Relaxed structures: P63/mmc Ti2GaC(0001) on R-3c InF3(0001)

6 cells of Ti2GaC(0001) on 2 of InF3(0001), with [1-100] along [11-20]; the film is strained by −4.2% and −4.2% in the plane and +2.4% along its normal. The learned potential PET-MAD placed the film on the substrate, for up to three pairs of terminations. DFT then relaxed up to 6 Å on each side of the interface, with the rest of the substrate held and the rest of the film rigid, and the same atoms of each slab alone.

The interface (12 C, 48 F, 12 Ga, 16 In and 24 Ti atoms), relaxed in r2SCAN+rVV10:
112
Lattice="-2.5413 4.4017 0 -7.6241 -4.4017 0 0 0 46.08" pbc="T T F"
F -7.574 -0.059 6.999
F -2.084 1.088 7.1
F -2.796 3.577 7.105
F -5.333 1.786 7.238
F -6.876 -2.542 7.258
F -4.351 -0.766 7.414
In -8.661 -1.655 7.85
In -2.245 -0.776 7.948
In -4.901 -2.673 8.005
F -8.604 -0.085 9.351
F -5.869 -1.537 9.539
F -0.878 1.467 9.51
F -3.448 3.019 9.498
F -3.274 -0.027 9.644
F -6.116 1.396 9.616
In -5.061 -0.015 10.723
In -0.014 0.021 10.768
F -6.756 -2.97 11.97
F -4.277 -1.467 11.97
F -6.756 0.036 11.97
F -1.673 0.036 11.97
F -4.215 1.431 11.97
F -1.736 2.934 11.97
In -5.083 -2.934 13.206
In -2.541 1.467 13.206
F -5.951 -1.503 14.441
F -8.43 0 14.441
F -3.347 0 14.441
F -5.951 1.503 14.441
F -0.868 1.503 14.441
F -3.409 2.898 14.441
In -7.624 -1.467 15.676
In -2.541 -1.467 15.676
F -6.819 -2.934 16.911
F -9.297 -1.431 16.911
F -4.215 -1.431 16.911
F -6.756 -0.036 16.911
F -1.673 -0.036 16.911
F -4.277 1.467 16.911
In -5.083 0 18.146
In 0 0 18.146
F -5.888 -1.467 19.381
F -8.492 0.036 19.381
F -3.409 0.036 19.381
F -5.951 1.431 19.381
F -0.868 1.431 19.381
F -3.347 2.934 19.381
In -7.62 1.462 20.637
In -2.55 1.466 20.574
F -4.245 1.493 21.823
F -6.735 -2.886 21.864
F -4.199 -1.513 21.86
F -6.842 -0.012 21.93
F -1.953 2.968 21.913
F -1.719 0.232 21.973
In -7.843 -1.717 23.357
In -4.968 -0.092 23.351
In -3.845 3.142 23.487
F -8.468 -2.869 26.592
F -5.92 -1.399 26.588
F -8.467 0.078 26.585
F -3.371 0.077 26.588
F -5.922 1.546 26.582
F -3.371 3.007 26.605
Ti -6.769 -2.859 27.848
Ti -4.227 -1.391 27.845
Ti -6.769 0.076 27.843
Ti -4.228 1.542 27.849
Ti -9.307 -1.391 27.851
Ti -1.686 0.077 27.854
C -7.614 -4.327 29.013
C -5.073 -2.86 29.008
C -7.613 -1.392 29.011
C -2.533 -1.393 29.012
C -5.074 0.074 29.008
C -2.533 1.543 29.014
Ti -8.461 -2.86 30.198
Ti -5.92 -1.393 30.195
Ti -8.46 0.074 30.196
Ti -3.38 0.073 30.196
Ti -5.921 1.54 30.195
Ti -3.379 3.008 30.198
Ga -6.77 -2.856 32.402
Ga -9.311 -1.389 32.402
Ga -4.228 -1.389 32.402
Ga -6.77 0.079 32.402
Ga -1.687 0.079 32.402
Ga -4.228 1.546 32.402
Ti -8.464 -2.857 34.602
Ti -5.923 -1.39 34.602
Ti -8.465 0.077 34.602
Ti -3.382 0.077 34.602
Ti -5.923 1.544 34.602
Ti -3.382 3.012 34.602
C -7.618 -4.327 35.778
C -5.077 -2.86 35.778
C -7.618 -1.392 35.778
C -2.535 -1.392 35.778
C -5.077 0.075 35.778
C -2.535 1.542 35.778
Ti -6.771 -2.858 36.963
Ti -9.312 -1.391 36.963
Ti -4.23 -1.391 36.963
Ti -6.771 0.076 36.963
Ti -1.688 0.076 36.963
Ti -4.23 1.544 36.963
Ga -8.46 -2.859 39.154
Ga -5.919 -1.392 39.154
Ga -8.461 0.075 39.154
Ga -3.378 0.075 39.154
Ga -5.919 1.543 39.154
Ga -3.378 3.01 39.154

The strained slab of P63/mmc Ti2GaC(0001) alone (12 C, 12 Ga and 24 Ti atoms), relaxed in r2SCAN+rVV10:
48
Lattice="-2.5413 4.4017 0 -7.6241 -4.4017 0 0 0 25.6" pbc="T T F"
Ti -6.779 -2.853 7.126
Ti -9.32 -1.385 7.126
Ti -4.237 -1.385 7.126
Ti -6.779 0.082 7.127
Ti -1.696 0.082 7.127
Ti -4.237 1.549 7.126
C -7.627 -4.318 8.303
C -5.086 -2.851 8.303
C -7.627 -1.383 8.303
C -2.544 -1.383 8.303
C -5.086 0.084 8.303
C -2.544 1.551 8.303
Ti -8.475 -2.849 9.488
Ti -5.934 -1.381 9.488
Ti -8.475 0.086 9.488
Ti -3.393 0.086 9.488
Ti -5.934 1.553 9.488
Ti -3.392 3.02 9.488
Ga -6.778 -2.851 11.706
Ga -9.32 -1.384 11.706
Ga -4.237 -1.384 11.706
Ga -6.778 0.083 11.706
Ga -1.696 0.084 11.706
Ga -4.237 1.551 11.706
Ti -8.473 -2.853 13.906
Ti -5.932 -1.385 13.906
Ti -8.473 0.082 13.906
Ti -3.39 0.082 13.906
Ti -5.932 1.549 13.906
Ti -3.39 3.016 13.906
C -7.627 -4.322 15.083
C -5.085 -2.855 15.083
C -7.627 -1.387 15.083
C -2.544 -1.387 15.083
C -5.085 0.08 15.083
C -2.544 1.547 15.083
Ti -6.779 -2.853 16.267
Ti -9.321 -1.386 16.267
Ti -4.238 -1.386 16.267
Ti -6.779 0.081 16.267
Ti -1.697 0.081 16.267
Ti -4.238 1.548 16.267
Ga -8.469 -2.854 18.458
Ga -5.928 -1.387 18.458
Ga -8.469 0.08 18.458
Ga -3.386 0.08 18.458
Ga -5.928 1.547 18.458
Ga -3.386 3.015 18.458
